Relaxed surfaces of CsPt5Ga8 (P4/mmm)

Miller indices refer to the conventional cell with roughly a = 4.3 Å, c = 15.9 Å. A slab's termination, or an adsorbate's site, needn't be the most stable one. Unless it was free, the lattice is the bulk crystal's, which may come from another functional.

A (001) slab (2 Cs, 16 Ga and 10 Pt atoms), relaxed in RPBE:
28
Lattice="6.1643 0 0 0 6.1643 0 0 0 32.7815" pbc="T T F"
Cs 0 0 8.588
Pt 3.082 0 10.69
Pt 0 3.082 10.69
Ga 1.554 1.554 11.935
Ga 4.61 1.554 11.935
Ga 1.554 4.61 11.935
Ga 4.61 4.61 11.935
Pt 0 0 13.404
Pt 3.082 3.082 13.43
Ga 1.535 1.535 14.897
Ga 4.629 1.535 14.897
Ga 1.535 4.629 14.897
Ga 4.629 4.629 14.897
Pt 3.082 0 16.391
Pt 0 3.082 16.391
Ga 1.547 1.547 17.884
Ga 4.617 1.547 17.884
Ga 1.547 4.617 17.884
Ga 4.617 4.617 17.884
Pt 0 0 19.351
Pt 3.082 3.082 19.377
Ga 1.528 1.528 20.846
Ga 4.636 1.528 20.846
Ga 1.528 4.636 20.846
Ga 4.636 4.636 20.846
Pt 3.082 0 22.092
Pt 0 3.082 22.092
Cs 3.082 3.082 24.193

A (001) slab with H added as an adsorbate (2 Cs, 16 Ga, 1 H and 10 Pt atoms), relaxed in RPBE with the first 25 atoms held:
29
Lattice="6.1643 0 0 0 6.1643 0 0 0 32.7815" pbc="T T F"
Cs 0 0 7.338
Pt 3.082 0 9.44
Pt 0 3.082 9.44
Ga 1.554 1.554 10.685
Ga 4.61 1.554 10.685
Ga 1.554 4.61 10.685
Ga 4.61 4.61 10.685
Pt 0 0 12.154
Pt 3.082 3.082 12.18
Ga 1.535 1.535 13.647
Ga 4.629 1.535 13.647
Ga 1.535 4.629 13.647
Ga 4.629 4.629 13.647
Pt 3.082 0 15.141
Pt 0 3.082 15.141
Ga 1.547 1.547 16.634
Ga 4.617 1.547 16.634
Ga 1.547 4.617 16.634
Ga 4.617 4.617 16.634
Pt 0 0 18.101
Pt 3.082 3.082 18.127
Ga 1.528 1.528 19.596
Ga 4.636 1.528 19.596
Ga 1.528 4.636 19.596
Ga 4.636 4.636 19.596
Pt 3.082 6.149 20.825
Pt 0 3.061 20.912
H 0 2.223 22.334
Cs 3.082 3.031 23.021

A (001) slab with H added as an adsorbate (2 Cs, 16 Ga, 1 H and 10 Pt atoms), relaxed in RPBE with the first 25 atoms held:
29
Lattice="6.1643 0 0 0 6.1643 0 0 0 32.7815" pbc="T T F"
Cs 0 0 7.338
Pt 3.082 0 9.44
Pt 0 3.082 9.44
Ga 1.554 1.554 10.685
Ga 4.61 1.554 10.685
Ga 1.554 4.61 10.685
Ga 4.61 4.61 10.685
Pt 0 0 12.154
Pt 3.082 3.082 12.18
Ga 1.535 1.535 13.647
Ga 4.629 1.535 13.647
Ga 1.535 4.629 13.647
Ga 4.629 4.629 13.647
Pt 3.082 0 15.141
Pt 0 3.082 15.141
Ga 1.547 1.547 16.634
Ga 4.617 1.547 16.634
Ga 1.547 4.617 16.634
Ga 4.617 4.617 16.634
Pt 0 0 18.101
Pt 3.082 3.082 18.127
Ga 1.528 1.528 19.596
Ga 4.636 1.528 19.596
Ga 1.528 4.636 19.596
Ga 4.636 4.636 19.596
Pt 6.12 3.124 20.879
Pt 3.124 6.12 20.879
H 4.672 4.672 21.469
Cs 2.871 2.871 23.038
